Relaxed surfaces of KAgTa2Si4O14 (Cmm2)

Miller indices refer to the conventional cell with roughly a = 12.4 Å, b = 12.4 Å, c = 7.9 Å. A slab's termination, or an adsorbate's site, needn't be the most stable one. Unless it was free, the lattice is the bulk crystal's, which may come from another functional.

A (001) slab (4 Ag, 4 K, 56 O, 16 Si and 8 Ta atoms), relaxed in r2SCAN with the first 38 atoms held:
88
Lattice="8.7896 0 0 0.0722 8.7893 0 0 0 31.325" pbc="T T F"
Si 1.076 1.067 13.349
Si 5.512 3.305 13.343
Si 3.35 5.484 13.343
Si 7.786 7.723 13.349
Ta 4.395 0 13.615
Ta 0.036 4.395 13.615
O 2.548 0.68 13.855
O 5.102 1.852 13.892
O 0.701 2.542 13.855
O 6.968 3.703 13.892
O 4.431 4.395 13.933
O 1.894 5.086 13.892
O 8.161 6.247 13.855
O 3.76 6.937 13.892
O 6.314 8.109 13.855
O 0 0 14
O 4.395 0 15.674
Ag 7.107 1.696 15.663
K 2.837 2.814 15.674
O 0.036 4.395 15.674
K 6.025 5.976 15.674
Ag 1.754 7.093 15.663
O 0 0 17.397
O 4.431 4.395 17.446
Ta 4.395 0 17.519
O 2.544 0.684 17.537
O 5.102 1.86 17.483
O 0.705 2.539 17.537
O 6.96 3.703 17.483
Ta 0.036 4.395 17.519
O 1.901 5.086 17.483
O 8.157 6.251 17.537
O 3.76 6.93 17.483
O 6.317 8.105 17.537
Si 1.074 1.066 18.046
Si 5.51 3.307 18.036
Si 3.352 5.482 18.036
Si 7.787 7.724 18.046
O 0.061 4.481 7.707
O 4.38 8.765 7.707
K 2.822 2.708 7.882
K 6.131 5.99 7.882
Ag 1.625 7.224 8.506
Ta 4.416 0.005 9.475
O 8.771 0.019 9.544
O 4.456 4.369 9.537
Ta 8.821 4.373 9.475
O 2.507 0.631 9.632
O 5.057 1.856 9.606
O 0.757 2.55 9.619
O 6.964 3.748 9.606
O 1.943 5.047 9.591
O 8.21 6.287 9.632
O 3.799 6.888 9.591
O 6.306 8.053 9.619
Si 5.537 3.279 10.147
Si 1.067 1.085 10.169
Si 3.386 5.448 10.157
Si 7.768 7.731 10.169
O 5.465 3.352 11.747
O 0.97 0.994 11.76
O 0.047 4.404 11.8
O 3.43 5.404 11.752
O 7.86 7.828 11.76
O 4.457 8.779 11.8
O 0.041 4.384 19.63
O 4.477 8.784 19.63
O 1.021 1.02 19.669
O 5.488 3.329 19.658
O 3.376 5.458 19.651
O 7.834 7.776 19.669
Si 1.117 1.081 21.272
Si 5.498 3.319 21.27
Si 3.345 5.489 21.265
Si 7.772 7.682 21.272
Ta 0.058 4.413 21.395
Ta 4.449 8.767 21.395
O 2.607 0.702 21.771
O 5.122 1.819 21.818
O 0.642 2.538 21.829
O 7.001 3.682 21.818
O 4.423 4.402 21.817
O 1.853 5.061 21.761
O 8.138 6.188 21.771
O 3.786 6.978 21.761
O 6.318 8.168 21.829
O 0.096 8.766 21.863
Ag 7.274 1.528 22.892

A (001) slab (4 Ag, 4 K, 56 O, 16 Si and 8 Ta atoms), relaxed in r2SCAN with the first 40 atoms held:
88
Lattice="8.7896 0 0 0.0722 8.7893 0 0 0 29.6626" pbc="T T F"
O 5.456 3.361 11.748
O 3.405 5.429 11.748
O 4.395 0 11.75
O 0.98 0.972 11.756
O 0.036 4.395 11.75
O 7.882 7.817 11.756
Si 1.076 1.067 13.349
Si 5.512 3.305 13.343
Si 3.35 5.484 13.343
Si 7.786 7.723 13.349
Ta 4.395 0 13.615
Ta 0.036 4.395 13.615
O 2.548 0.68 13.855
O 5.102 1.852 13.892
O 0.701 2.542 13.855
O 6.968 3.703 13.892
O 4.431 4.395 13.933
O 1.894 5.086 13.892
O 8.161 6.247 13.855
O 3.76 6.937 13.892
O 6.314 8.109 13.855
O 0 0 14
O 4.395 0 15.674
Ag 7.107 1.696 15.663
K 2.837 2.814 15.674
O 0.036 4.395 15.674
K 6.025 5.976 15.674
Ag 1.754 7.093 15.663
O 0 0 17.397
O 4.431 4.395 17.446
Ta 4.395 0 17.519
O 2.544 0.684 17.537
O 5.102 1.86 17.483
O 0.705 2.539 17.537
O 6.96 3.703 17.483
Ta 0.036 4.395 17.519
O 1.901 5.086 17.483
O 8.157 6.251 17.537
O 3.76 6.93 17.483
O 6.317 8.105 17.537
O 4.395 0 7.785
O 0.036 4.395 7.785
K 2.781 2.759 7.919
K 6.08 6.031 7.919
Ag 7.22 1.582 8.45
Ag 1.641 7.207 8.45
O 0 0 9.513
O 4.431 4.395 9.529
Ta 4.395 0 9.587
O 2.509 0.662 9.602
O 5.073 1.894 9.575
O 0.683 2.503 9.602
O 6.926 3.732 9.575
Ta 0.036 4.395 9.587
O 1.935 5.057 9.575
O 8.179 6.286 9.602
O 3.789 6.896 9.575
O 6.353 8.127 9.602
Si 1.084 1.075 10.194
Si 5.495 3.322 10.176
Si 3.367 5.467 10.176
Si 7.778 7.714 10.194
Si 1.077 1.068 18.094
Si 5.509 3.307 18.086
Si 3.353 5.482 18.086
Si 7.785 7.721 18.094
O 4.395 0 19.547
O 0.036 4.395 19.547
O 1.016 1.008 19.678
O 5.476 3.341 19.667
O 3.386 5.448 19.667
O 7.846 7.782 19.678
Si 1.089 1.081 21.314
Si 5.517 3.299 21.307
Si 3.344 5.49 21.307
Si 7.772 7.709 21.314
Ta 4.395 0 21.362
Ta 0.036 4.395 21.362
O 2.598 0.679 21.737
O 5.088 1.798 21.734
O 0.7 2.593 21.737
O 7.022 3.716 21.734
O 1.84 5.073 21.734
O 8.162 6.196 21.737
O 3.774 6.991 21.734
O 6.263 8.11 21.737
O 4.431 4.395 21.823
O 0 0 21.859
